Relaxed structures from a DFT study of interstitial Li at the threading screw (c-type) dislocation in GaN (P63mc)

They can include metastable forms and reference structures, such as a clean host or a free molecule. Learned potentials proposed many of the starting structures, and made any amorphous part.

The defect in the dipole's cell (Ga336LiN336, charge +1), relaxed in r2SCAN:
673
Lattice="17.5781 -19.2567 2.5678 20.6375 19.2567 -2.5087 0 0 10.3674" pbc="T T T"
N 15.38 13.294 -1.39
N 16.965 10.531 -1.337
N 23.312 10.565 -1.302
N 24.896 13.335 -1.296
N 20.139 10.549 -1.242
N 18.553 13.302 -1.192
N 21.726 13.321 -1.165
N 20.128 16.074 -0.957
N 23.299 16.094 -0.999
Ga 13.747 8.695 -0.915
Ga 26.503 8.753 -0.882
Ga 15.344 11.446 -0.798
Ga 15.34 5.947 -0.655
Ga 24.902 5.996 -0.66
Ga 16.936 8.7 -0.68
Ga 23.317 8.735 -0.66
Ga 24.917 11.489 -0.732
Ga 20.128 8.717 -0.593
Ga 18.535 11.452 -0.618
Ga 21.727 11.471 -0.597
Ga 16.941 14.188 -0.574
Ga 18.533 5.962 -0.502
Ga 21.72 5.98 -0.5
Ga 20.131 14.206 -0.464
Ga 23.321 14.226 -0.514
N 4.261 3.244 -0.262
Ga 16.949 3.212 -0.322
Ga 20.136 3.224 -0.266
Ga 23.317 3.246 -0.321
Ga 18.531 16.937 -0.251
Ga 21.712 16.962 -0.234
N 32.877 3.218 -0.073
Ga 12.2 0.462 0.017
Ga 15.384 0.466 -0.007
Ga 18.565 0.469 0.012
Ga 21.734 0.481 0.03
Ga 24.88 0.513 0.02
N 7.503 3.233 0.052
N 9.269 0.389 0.23
Ga 2.65 2.289 0.218
Ga 5.838 2.289 0.344
Ga 34.512 2.251 0.344
Ga 23.381 -2.266 0.4
N 28.249 -3.173 0.504
Ga 13.827 -2.283 0.479
Ga 31.389 2.114 0.522
N 9.055 5.952 0.499
N 31.233 5.979 0.483
Ga 26.563 -2.244 0.642
N 29.698 3.254 0.734
N 10.62 8.706 0.696
N 29.655 8.737 0.741
Ga 24.979 -5.019 0.794
N 8.951 -3.143 0.77
N 10.744 3.215 0.805
Ga 32.902 5.005 0.796
N 7.431 -5.919 0.915
Ga 12.246 -5.019 0.904
Ga 10.637 -2.24 0.933
Ga 9.055 2.387 0.868
Ga 7.398 5.033 0.867
N 27.977 6.029 0.921
N 12.222 5.945 0.972
N 13.791 8.697 1.041
Ga 10.653 -7.762 1.137
Ga 26.567 -7.785 1.085
Ga 8.986 7.779 1.149
N 26.464 8.757 1.073
Ga 28.15 -5.007 1.199
N 31.378 -3.178 1.154
Ga 29.597 5.147 1.187
N 15.389 11.439 1.155
N 24.89 11.508 1.222
N 5.818 -3.161 1.308
N 15.369 5.92 1.301
N 24.884 5.962 1.297
N 16.96 8.686 1.273
N 23.304 8.726 1.293
N 18.55 11.462 1.335
Ga 29.737 -7.795 1.45
Ga 9.066 -4.978 1.358
N 13.8 3.136 1.438
N 26.532 3.182 1.382
Ga 10.583 5.024 1.389
N 20.132 8.707 1.36
N 21.72 11.482 1.356
N 16.976 14.22 1.38
N 23.306 14.257 1.44
Ga 7.475 -7.758 1.497
N 34.538 -3.198 1.51
N 18.546 5.933 1.452
N 21.719 5.95 1.454
Ga 12.162 7.786 1.538
Ga 28.091 7.86 1.549
N 20.137 14.235 1.489
Ga 29.731 -2.225 1.553
N 16.97 3.165 1.635
N 23.335 3.186 1.634
Ga 13.754 10.534 1.649
Ga 31.326 -5.048 1.688
N 7.168 -0.37 1.655
N 20.151 3.179 1.69
Ga 26.512 10.592 1.717
N 18.549 16.988 1.703
N 21.715 17.002 1.72
Ga 5.877 -5.024 1.78
N 32.928 -0.452 1.841
N 1.04 -0.414 1.84
N 4.174 -0.39 1.795
N 28.275 0.389 1.757
Ga 26.489 5.061 1.846
Ga 15.342 7.781 1.842
Ga 15.368 13.253 1.842
Ga 7.401 -2.249 1.882
N 36.099 -0.435 1.902
N 15.414 0.393 1.949
Ga 28.192 2.319 1.883
Ga 13.748 5.026 1.869
Ga 24.914 7.823 1.856
Ga 16.947 10.525 1.893
Ga 23.326 10.568 1.928
Ga 24.926 13.33 1.933
N 12.252 0.288 1.973
N 18.588 0.417 1.968
N 21.775 0.426 1.987
N 24.981 0.419 1.983
Ga 18.537 7.79 2.001
Ga 21.727 7.808 2.008
Ga 20.135 10.547 1.989
Ga 18.543 13.284 2.039
Ga 32.923 -2.344 2.149
N 29.547 -0.3 2.069
Ga 12.229 2.218 2.052
Ga 16.942 5.04 2.102
Ga 23.316 5.062 2.101
Ga 21.733 13.305 2.066
N 18.631 -16.019 2.232
Ga 4.254 -2.277 2.18
N 2.641 2.351 2.174
Ga 20.132 5.051 2.172
Ga 23.325 16.062 2.229
N 15.435 -16.027 2.275
N 17.017 -2.338 2.279
N 20.209 -2.327 2.269
Ga 8.81 0.344 2.303
Ga 15.377 2.286 2.319
Ga 24.939 2.313 2.303
N 34.565 2.302 2.299
N 5.816 2.382 2.293
Li 30.994 3.896 2.312
Ga 20.132 16.04 2.273
N 13.838 -2.363 2.431
N 23.414 -2.319 2.358
N 31.541 2.232 2.436
Ga 18.557 2.298 2.404
Ga 21.743 2.307 2.41
N 17.007 -13.289 2.486
N 20.218 -13.282 2.499
N 18.614 -5.073 2.485
N 21.813 -5.062 2.539
N 13.799 -13.289 2.633
N 18.61 -10.549 2.597
N 17.01 -7.815 2.624
N 20.213 -7.807 2.614
N 15.42 -5.082 2.58
N 26.65 -2.327 2.618
Ga 37.677 0.444 2.65
Ga 2.614 0.462 2.577
Ga 5.725 0.477 2.576
N 23.43 -13.286 2.685
N 15.402 -10.555 2.673
N 21.818 -10.544 2.679
N 25.012 -5.045 2.75
Ga 17.003 -0.455 2.703
Ga 20.178 -0.447 2.712
Ga 31.411 0.437 2.659
Ga 34.515 0.402 2.657
Ga 17.047 -16.978 2.781
N 13.814 -7.816 2.788
N 23.415 -7.798 2.757
Ga 13.846 -0.46 2.751
Ga 23.366 -0.432 2.75
Ga 26.577 -0.42 2.785
N 8.97 2.27 2.824
N 32.797 4.994 2.778
N 7.425 5.062 2.821
N 12.202 -10.534 2.903
N 25.018 -10.548 2.915
N 12.234 -5.091 2.856
N 10.681 -2.422 2.893
Ga 18.617 -14.221 3.045
N 26.603 -7.795 3.041
Ga 18.615 -3.204 2.981
Ga 21.801 -3.191 3.024
Ga 4.218 3.215 2.966
Ga 15.433 -14.233 3.103
Ga 21.8 -14.218 3.137
N 10.611 -7.768 3.095
Ga 15.444 -3.211 3.065
Ga 10.72 -0.535 3.102
N 9.032 7.769 3.106
Ga 17.02 -11.472 3.224
Ga 20.206 -11.464 3.231
Ga 17.028 -5.963 3.201
Ga 20.209 -5.953 3.183
N 28.202 -5.058 3.158
Ga 25.001 -3.165 3.204
Ga 33.038 3.08 3.211
N 29.62 5.032 3.249
Ga 15.433 -8.721 3.334
Ga 18.616 -8.713 3.251
Ga 21.799 -8.706 3.321
Ga 23.392 -5.942 3.316
N 9.012 -4.989 3.319
Ga 7.385 3.182 3.265
Ga 13.833 -11.468 3.374
Ga 23.387 -11.466 3.398
N 29.785 -7.799 3.407
Ga 13.856 -5.972 3.379
Ga 12.305 -3.239 3.36
N 10.628 4.971 3.351
Ga 24.976 -8.711 3.54
N 7.432 -7.748 3.454
N 29.928 -2.476 3.501
N 12.203 7.753 3.495
N 28.059 7.824 3.506
Ga 12.244 -8.696 3.564
Ga 26.558 -5.951 3.615
N 31.415 -5.088 3.638
N 13.789 10.528 3.605
Ga 10.66 -11.447 3.681
Ga 10.658 -5.926 3.722
N 5.845 -4.976 3.738
Ga 28.193 -3.235 3.73
Ga 8.981 5.927 3.724
Ga 31.286 5.981 3.735
N 26.483 10.58 3.672
N 7.432 -2.169 3.841
N 13.794 4.984 3.826
N 26.449 5.048 3.806
N 15.374 7.763 3.797
N 24.888 7.811 3.811
N 16.964 10.534 3.846
N 15.378 13.3 3.794
Ga 9.065 -8.677 3.899
Ga 28.149 -8.715 3.872
N 27.86 2.234 3.853
Ga 10.572 8.699 3.924
N 20.137 10.552 3.942
N 23.31 10.567 3.882
N 24.895 13.336 3.888
Ga 29.749 -5.972 4.04
Ga 9.083 -3.16 3.974
N 12.242 2.174 3.997
Ga 10.567 3.138 3.997
N 18.549 7.779 3.954
N 21.719 7.797 3.961
Ga 29.701 8.742 3.969
N 18.547 13.311 3.993
N 21.722 13.325 4.02
Ga 7.479 -5.919 4.143
N 32.984 -2.276 4.102
N 4.257 -2.23 4.135
Ga 29.713 -0.685 4.124
N 16.962 5.011 4.056
N 20.131 5.027 4.125
N 23.292 5.041 4.054
Ga 29.243 3.413 4.167
Ga 12.152 5.931 4.199
Ga 28.051 6.042 4.192
N 20.12 16.082 4.228
N 23.295 16.096 4.185
N 15.38 2.244 4.273
N 24.822 2.273 4.258
Ga 13.747 8.697 4.269
Ga 26.498 8.758 4.304
Ga 31.388 -3.309 4.407
N 18.55 2.262 4.357
N 21.707 2.273 4.364
Ga 15.343 11.45 4.385
Ga 5.899 -3.17 4.534
N 2.65 0.503 4.53
N 5.854 0.538 4.508
Ga 15.339 5.949 4.528
Ga 24.89 6.004 4.527
Ga 16.935 8.702 4.503
Ga 23.314 8.738 4.524
Ga 24.916 11.49 4.453
N 31.299 0.413 4.639
N 34.494 0.473 4.617
N 37.677 0.489 4.605
Ga 26.4 3.254 4.627
Ga 20.126 8.72 4.591
Ga 18.532 11.458 4.565
Ga 21.725 11.474 4.587
Ga 16.935 14.203 4.609
N 17.054 -16.926 4.736
Ga 34.526 -3.236 4.742
N 13.777 -0.511 4.707
N 16.975 -0.494 4.657
N 20.152 -0.486 4.666
N 23.303 -0.482 4.703
N 26.384 -0.483 4.746
Ga 13.74 3.199 4.661
Ga 18.53 5.964 4.681
Ga 21.715 5.984 4.684
Ga 20.127 14.212 4.719
Ga 23.319 14.227 4.67
N 18.599 -3.231 4.936
Ga 7.511 -0.4 4.894
N 4.257 3.243 4.922
Ga 16.944 3.212 4.862
Ga 20.124 3.225 4.918
Ga 23.284 3.246 4.865
Ga 18.522 16.951 4.933
Ga 21.708 16.965 4.949
N 18.606 -14.174 5
N 15.393 -3.235 5.021
N 21.803 -3.225 4.98
Ga 4.264 -0.446 5.03
Ga 27.989 0.481 4.99
N 15.399 -14.19 5.06
N 21.805 -14.164 5.091
N 20.212 -5.966 5.137
Ga 1.064 -0.462 5.07
Ga 32.894 -0.51 5.072
Ga 36.093 -0.482 5.13
N 10.467 -0.407 5.082
N 17.003 -11.445 5.177
N 20.209 -11.436 5.184
N 18.609 -8.706 5.204
N 17.004 -5.973 5.155
N 25.014 -3.218 5.165
Ga 12.199 0.462 5.201
Ga 15.382 0.466 5.177
Ga 18.56 0.468 5.196
Ga 21.724 0.479 5.214
Ga 24.858 0.504 5.211
N 7.501 3.232 5.236
N 32.812 3.189 5.159
N 13.79 -11.468 5.33
N 15.4 -8.716 5.289
N 21.816 -8.703 5.275
N 13.796 -5.966 5.335
N 23.42 -5.963 5.273
N 12.168 -3.207 5.324
N 23.413 -11.446 5.352
N 9.267 0.388 5.413
Ga 2.644 2.289 5.403
Ga 15.486 -16.071 5.509
Ga 18.633 -16.05 5.464
N 12.198 -8.705 5.521
N 25.018 -8.715 5.496
Ga 17.006 -2.286 5.509
Ga 20.19 -2.283 5.497
Ga 5.835 2.288 5.528
N 10.602 -11.461 5.64
N 26.621 -5.954 5.574
Ga 23.375 -2.27 5.582
Ga 34.483 2.241 5.556
Ga 17.013 -13.303 5.715
Ga 20.199 -13.293 5.728
N 10.592 -5.933 5.681
Ga 18.609 -5.039 5.715
N 28.246 -3.166 5.689
Ga 13.826 -2.283 5.663
N 9.054 5.952 5.683
N 31.214 5.963 5.672
Ga 18.608 -10.546 5.827
N 28.198 -8.726 5.83
Ga 20.204 -7.789 5.844
Ga 15.427 -5.04 5.811
Ga 21.796 -5.032 5.768
Ga 26.553 -2.25 5.827
Ga 31.239 2.224 5.773
Ga 13.81 -13.333 5.85
Ga 23.381 -13.299 5.911
Ga 15.42 -10.56 5.902
Ga 21.795 -10.542 5.908
N 9.019 -8.691 5.855
Ga 17.017 -7.797 5.855
N 10.62 8.705 5.88
N 29.654 8.736 5.922
Ga 13.835 -7.791 6.019
Ga 23.39 -7.787 5.986
N 29.791 -5.953 5.997
Ga 24.977 -5.022 5.978
N 8.95 -3.144 5.954
N 10.742 3.214 5.989
N 29.541 3.236 5.974
Ga 32.869 5.003 6.011
Ga 24.98 -10.552 6.143
Ga 12.245 -10.54 6.132
N 7.431 -5.919 6.099
Ga 12.246 -5.02 6.088
Ga 10.636 -2.241 6.117
Ga 9.054 2.386 6.052
Ga 7.396 5.033 6.051
N 28.056 5.98 6.141
N 12.221 5.945 6.155
N 13.791 8.696 6.224
Ga 10.653 -7.762 6.322
Ga 26.568 -7.784 6.269
N 31.374 -3.164 6.34
Ga 8.986 7.779 6.332
N 26.474 8.743 6.256
N 15.389 11.438 6.338
Ga 28.15 -5.004 6.382
N 24.894 11.503 6.406
Ga 9.065 -4.978 6.542
N 5.816 -3.16 6.492
N 15.369 5.919 6.485
N 24.889 5.963 6.477
N 16.961 8.686 6.457
N 20.133 8.706 6.544
N 23.306 8.725 6.477
N 18.552 11.46 6.518
N 21.722 11.481 6.54
Ga 29.738 -7.792 6.633
N 13.799 3.136 6.622
N 26.472 3.174 6.573
Ga 10.583 5.024 6.573
Ga 29.707 5.07 6.577
N 18.546 5.933 6.636
N 21.72 5.95 6.638
N 16.978 14.216 6.561
N 23.308 14.255 6.624
Ga 7.475 -7.757 6.682
N 34.522 -3.175 6.698
Ga 29.73 -2.21 6.738
Ga 12.161 7.785 6.721
Ga 28.104 7.836 6.735
N 20.139 14.233 6.672
N 7.166 -0.37 6.838
N 16.968 3.165 6.819
N 23.317 3.187 6.821
Ga 13.754 10.533 6.832
Ga 31.326 -5.039 6.872
N 20.145 3.18 6.874
Ga 26.516 10.583 6.901
N 18.555 16.986 6.885
N 21.718 17.001 6.903
Ga 5.876 -5.024 6.964
N 1.031 -0.41 7.024
N 4.17 -0.389 6.979
N 32.884 -0.381 7.041
N 28.235 0.37 6.952
Ga 26.501 5.061 7.021
Ga 15.342 7.78 7.025
Ga 24.918 7.821 7.043
Ga 15.37 13.25 7.025
Ga 7.4 -2.249 7.066
N 36.075 -0.415 7.088
N 15.412 0.393 7.133
Ga 28.091 2.294 7.121
Ga 13.748 5.026 7.053
Ga 16.948 10.524 7.077
Ga 23.328 10.566 7.112
Ga 24.928 13.327 7.117
N 12.251 0.288 7.157
N 18.585 0.417 7.152
N 21.769 0.426 7.172
N 24.969 0.418 7.173
Ga 12.228 2.218 7.236
Ga 18.537 7.79 7.185
Ga 21.728 7.808 7.192
Ga 20.136 10.546 7.173
Ga 18.546 13.28 7.222
Ga 21.735 13.303 7.249
Ga 32.906 -2.304 7.329
N 29.535 -0.278 7.261
Ga 16.942 5.04 7.285
Ga 23.319 5.063 7.286
N 18.621 -16.022 7.419
Ga 4.253 -2.276 7.363
N 2.63 2.352 7.358
Ga 20.133 5.051 7.356
Ga 23.328 16.06 7.413
N 15.408 -16.035 7.467
N 17.016 -2.339 7.463
N 20.207 -2.328 7.453
N 23.41 -2.322 7.542
Ga 8.809 0.344 7.486
Ga 15.376 2.286 7.503
Ga 24.91 2.314 7.506
N 34.471 2.336 7.501
N 5.812 2.381 7.477
Ga 20.137 16.037 7.456
N 13.838 -2.363 7.614
Ga 18.554 2.298 7.589
Ga 21.734 2.307 7.598
N 17 -13.292 7.669
N 20.214 -13.283 7.683
N 18.612 -5.074 7.668
N 21.811 -5.064 7.723
N 13.775 -13.306 7.807
N 18.607 -10.551 7.78
N 17.008 -7.818 7.808
N 20.212 -7.808 7.798
N 15.419 -5.083 7.764
N 26.642 -2.338 7.804
Ga 2.609 0.463 7.761
Ga 5.723 0.477 7.759
Ga 31.376 0.542 7.844
Ga 37.667 0.45 7.834
N 31.256 2.423 7.795
N 23.429 -13.287 7.868
N 15.397 -10.561 7.855
N 21.816 -10.545 7.862
N 23.414 -7.8 7.94
N 25.01 -5.049 7.933
Ga 13.845 -0.461 7.935
Ga 17.002 -0.456 7.887
Ga 20.175 -0.448 7.896
Ga 23.359 -0.436 7.936
Ga 34.496 0.433 7.856
Ga 17.033 -16.979 7.969
N 13.812 -7.819 7.972
N 12.233 -5.092 8.039
Ga 26.562 -0.436 7.974
N 8.969 2.269 8.007
N 7.425 5.061 8.004
N 32.847 5.09 7.964
N 12.197 -10.541 8.087
N 25.018 -10.549 8.098
N 10.681 -2.423 8.077
Ga 4.212 3.215 8.149
Ga 18.612 -14.221 8.228
N 26.603 -7.796 8.224
Ga 15.444 -3.212 8.249
Ga 18.613 -3.205 8.164
Ga 21.798 -3.193 8.208
Ga 15.419 -14.233 8.283
Ga 21.798 -14.218 8.321
N 10.61 -7.771 8.279
N 28.202 -5.061 8.34
Ga 10.719 -0.535 8.286
N 9.032 7.768 8.29
Ga 17.017 -11.474 8.408
Ga 20.204 -11.465 8.415
Ga 18.614 -8.715 8.434
Ga 17.027 -5.965 8.384
Ga 20.207 -5.954 8.367
Ga 24.996 -3.172 8.39
Ga 7.384 3.181 8.448
Ga 32.91 3.201 8.353
Ga 15.43 -8.725 8.517
Ga 21.798 -8.708 8.505
Ga 23.39 -5.944 8.5
N 9.012 -4.99 8.503
Ga 12.304 -3.24 8.544
N 10.628 4.97 8.534
N 29.63 5.061 8.517
Ga 13.827 -11.479 8.555
Ga 23.386 -11.467 8.582
N 7.432 -7.75 8.638
N 29.785 -7.8 8.59
Ga 13.855 -5.974 8.563
Ga 12.242 -8.7 8.749
Ga 24.975 -8.712 8.723
N 29.931 -2.479 8.682
N 12.203 7.751 8.679
N 28.058 7.826 8.687
Ga 26.557 -5.953 8.799
N 31.415 -5.091 8.821
N 13.789 10.526 8.788
Ga 10.652 -11.452 8.868
Ga 10.658 -5.928 8.906
N 5.846 -4.978 8.921
Ga 28.193 -3.239 8.913
Ga 8.981 5.926 8.907
Ga 31.31 5.967 8.884
N 26.483 10.578 8.855
N 7.433 -2.17 9.024
N 13.795 4.984 9.01
N 26.445 5.047 8.971
N 15.375 7.761 8.981
N 24.891 7.808 8.997
Ga 9.064 -8.681 9.085
Ga 28.149 -8.716 9.056
N 28 2.29 9.063
Ga 29.673 3.232 9.122
N 18.55 7.777 9.138
N 21.721 7.795 9.145
Ga 10.572 8.698 9.107
Ga 29.702 8.737 9.149
Ga 29.749 -5.974 9.224
Ga 9.084 -3.161 9.158
N 12.243 2.174 9.181
Ga 10.568 3.137 9.181
N 16.964 5.01 9.239
N 23.298 5.041 9.237
Ga 7.479 -5.921 9.327
N 32.994 -2.286 9.277
N 4.259 -2.231 9.319
Ga 29.733 -0.697 9.314
N 20.135 5.026 9.309
Ga 28.059 6.014 9.322
Ga 12.153 5.93 9.383
N 15.382 2.245 9.457
N 18.557 2.263 9.542
N 24.883 2.291 9.455
Ga 31.393 -3.315 9.588
N 21.728 2.276 9.55
Ga 5.901 -3.171 9.717
N 2.655 0.503 9.713
N 5.856 0.538 9.691
N 16.978 -0.493 9.841
N 31.349 0.392 9.799
N 34.515 0.472 9.806
N 37.688 0.489 9.787
Ga 13.742 3.198 9.845
Ga 26.507 3.265 9.793
N 17.022 -16.919 9.923
Ga 34.536 -3.246 9.922
N 13.778 -0.511 9.891
N 20.16 -0.483 9.85
N 23.319 -0.476 9.887
N 26.414 -0.469 9.931
N 18.601 -3.228 10.119
Ga 7.513 -0.4 10.078
N 15.407 -14.179 10.239
N 18.608 -14.173 10.182
N 15.395 -3.234 10.205
N 21.808 -3.221 10.164
Ga 32.932 -0.545 10.248
Ga 4.267 -0.447 10.214
Ga 28.024 0.509 10.152
N 21.805 -14.164 10.274
N 17.007 -5.969 10.338
N 20.214 -5.964 10.321
Ga 1.071 -0.464 10.253
Ga 36.109 -0.487 10.314
N 10.469 -0.406 10.266
N 17.007 -11.442 10.362
N 20.211 -11.436 10.368
N 18.611 -8.704 10.387
N 25.02 -3.214 10.35
N 13.804 -11.442 10.511
N 23.413 -11.447 10.536
N 15.405 -8.707 10.471
N 21.817 -8.702 10.459
N 13.798 -5.963 10.519
N 23.422 -5.961 10.457
N 12.169 -3.206 10.507
Ga 18.618 -16.048 10.646
Ga 15.443 -16.059 10.69
N 12.2 -8.699 10.705
N 25.017 -8.715 10.68
Ga 17.008 -2.285 10.692
Ga 20.194 -2.281 10.68
N 10.606 -11.452 10.822
N 26.621 -5.956 10.758
Ga 17.019 -13.302 10.897
Ga 20.2 -13.294 10.912
N 10.593 -5.932 10.865
Ga 18.611 -5.037 10.898
Ga 13.842 -13.3 11.038
Ga 18.611 -10.544 11.011
N 9.02 -8.691 11.041
N 28.197 -8.728 11.013
Ga 17.021 -7.792 11.038
Ga 20.206 -7.788 11.028
Ga 15.428 -5.038 10.995
Ga 21.798 -5.03 10.952
Ga 23.381 -13.3 11.095
Ga 15.428 -10.547 11.085
Ga 21.796 -10.542 11.092
Ga 13.837 -7.788 11.202
Ga 23.391 -7.786 11.17
N 29.79 -5.958 11.181
Ga 24.98 -10.553 11.326
Ga 12.247 -10.536 11.313
